Relaxed structures from a DFT study of Si on Ga's site next to interstitial N in GaN (P63mc)

They can include metastable forms, forms that only their symmetry keeps from distorting, and reference structures, such as a clean host or a free molecule. Many lattices were held, and may come from another functional. Learned potentials proposed many of the starting structures, and made any amorphous part.

A supercell with the defect (77 Ga, 79 N and 1 Si atoms), relaxed in r2SCAN:
157
Lattice="11.1438 -2.7574 5.1846 -1.592 -8.2721 10.3692 6.3679 -5.5148 -10.3692" pbc="T T T"
N 8.026 -6.528 -8.426
Ga 6.375 -7.323 -7.773
N 9.574 -7.357 -5.823
N 12.781 -7.35 -5.827
N 6.364 -7.341 -5.82
N 4.685 -4.628 -5.716
Ga 6.369 -9.181 -5.193
Ga 9.562 -9.19 -5.183
Ga 7.967 -6.43 -5.194
Ga 11.165 -6.436 -5.187
Ga 4.763 -6.451 -5.145
N 6.366 -3.676 -3.299
N 6.368 -9.198 -3.233
N 9.548 -9.194 -3.229
N 12.728 -9.191 -3.222
N 15.913 -9.158 -3.215
N 4.772 -6.45 -3.202
N 7.941 -6.438 -3.238
N 11.103 -6.433 -3.237
N 3.167 -3.67 -3.197
Ga 4.783 -10.126 -2.631
Ga 7.96 -10.113 -2.595
Ga 11.139 -10.111 -2.587
Ga 14.325 -10.107 -2.584
Ga 6.362 -7.364 -2.583
Ga 9.526 -7.353 -2.595
Ga 12.672 -7.352 -2.583
Ga 4.787 -4.589 -2.622
Ga 7.938 -4.588 -2.622
Ga 15.735 -7.37 -2.47
N 6.332 -12.845 -0.77
N 4.781 -4.603 -0.655
N 7.951 -4.611 -0.656
N 4.777 -10.276 -0.645
N 7.952 -10.12 -0.639
N 11.136 -10.113 -0.633
N 14.318 -10.118 -0.631
N 3.194 -7.384 -0.633
N 6.351 -7.402 -0.627
N 9.533 -7.361 -0.64
N 12.705 -7.353 -0.629
N 11.133 -4.602 -0.649
N 3.183 -1.828 -0.634
Si 4.88 -12.005 -0.186
Ga 11.143 -11.951 0.003
Ga 14.325 -11.953 -0.002
Ga 7.954 -11.949 -0.003
Ga 3.192 -9.222 0.016
Ga 6.353 -9.247 0.026
Ga 9.544 -9.195 0.006
Ga 12.729 -9.191 0.008
Ga 4.776 -6.439 -0.002
Ga 7.942 -6.447 -0.002
Ga 11.12 -6.437 0.004
Ga 14.28 -6.424 0.047
Ga 3.194 -3.68 -0.009
Ga 6.369 -3.684 -0.01
Ga 9.542 -3.687 -0.015
Ga 1.592 -0.91 -0.001
N 5.258 -12.224 1.411
N 8.079 -11.956 1.942
N 3.128 -9.104 1.949
N 1.569 -6.397 1.948
N 3.21 -3.708 1.944
N 6.384 -3.683 1.947
N 9.558 -3.673 1.947
N 9.586 -14.72 1.952
N 14.345 -11.953 1.955
N 11.19 -11.948 1.953
N 6.348 -9.2 1.972
N 9.545 -9.193 1.959
N 12.736 -9.192 1.962
N 4.785 -6.435 1.952
N 7.963 -6.429 1.954
N 11.137 -6.433 1.958
Ga 6.54 -12.964 2.542
N 4.418 -11.738 2.478
Ga 9.623 -12.882 2.597
Ga 12.761 -12.872 2.592
Ga 7.952 -10.128 2.598
Ga 11.142 -10.112 2.594
Ga 14.326 -10.115 2.602
Ga 9.549 -7.355 2.596
Ga 12.728 -7.354 2.605
Ga 3.158 -7.295 2.59
Ga 6.377 -7.348 2.596
Ga 1.585 -4.566 2.581
Ga 4.798 -4.605 2.593
Ga 7.973 -4.591 2.596
Ga 11.146 -4.594 2.587
Ga 3.235 -1.887 2.594
Ga 6.394 -1.849 2.588
Ga 4.705 -9.936 2.713
N 14.476 -15.537 4.535
N 6.395 -12.881 4.492
N 9.573 -12.872 4.548
N 12.748 -12.872 4.546
N 1.594 -10.11 4.547
N 7.958 -10.106 4.55
N 11.146 -10.112 4.547
N 3.183 -7.325 4.543
N 6.39 -7.325 4.55
N 9.558 -7.345 4.549
N 1.594 -4.574 4.535
N 4.794 -4.587 4.548
N 11.151 -4.583 4.543
N 12.738 -7.356 4.554
N 8 -4.55 4.553
N 4.767 -10.007 4.651
Ga 4.758 -11.933 5.03
Ga 12.77 -14.694 5.199
Ga 7.964 -11.954 5.171
Ga 11.153 -11.949 5.193
Ga 3.156 -9.154 5.226
Ga 6.386 -9.16 5.219
Ga 9.553 -9.188 5.184
Ga 12.74 -9.197 5.185
Ga 1.596 -6.411 5.163
Ga 4.785 -6.428 5.187
Ga 7.978 -6.404 5.186
Ga 11.149 -6.427 5.188
Ga 6.385 -3.669 5.195
Ga 9.597 -3.629 5.209
N 12.632 -14.7 7.133
N 7.951 -11.948 7.125
N 11.132 -11.942 7.142
N 9.548 -9.183 7.137
N 1.61 -6.424 7.111
N 4.779 -6.433 7.141
N 7.96 -6.422 7.138
N 11.134 -6.408 7.137
N 3.168 -9.181 7.166
N 6.378 -9.178 7.161
Ga 4.775 -10.124 7.744
Ga 0.024 -7.366 7.668
Ga 9.537 -12.867 7.766
Ga 12.731 -12.863 7.778
Ga 1.587 -10.107 7.789
Ga 7.959 -10.112 7.769
Ga 11.141 -10.103 7.765
Ga 3.189 -7.346 7.781
Ga 6.372 -7.345 7.784
Ga 9.552 -7.341 7.768
N 4.778 -10.119 9.713
N 7.958 -10.119 9.722
N 11.149 -10.107 9.72
N 3.177 -7.354 9.73
N 6.366 -7.355 9.735
N 9.553 -7.345 9.721
Ga 11.137 -11.957 10.341
Ga 9.549 -9.189 10.329
Ga 3.194 -9.196 10.365
Ga 6.365 -9.197 10.354
N 11.143 -11.966 12.292
N 6.386 -9.194 12.315
N 9.563 -9.195 12.274
Ga 7.979 -10.105 12.918
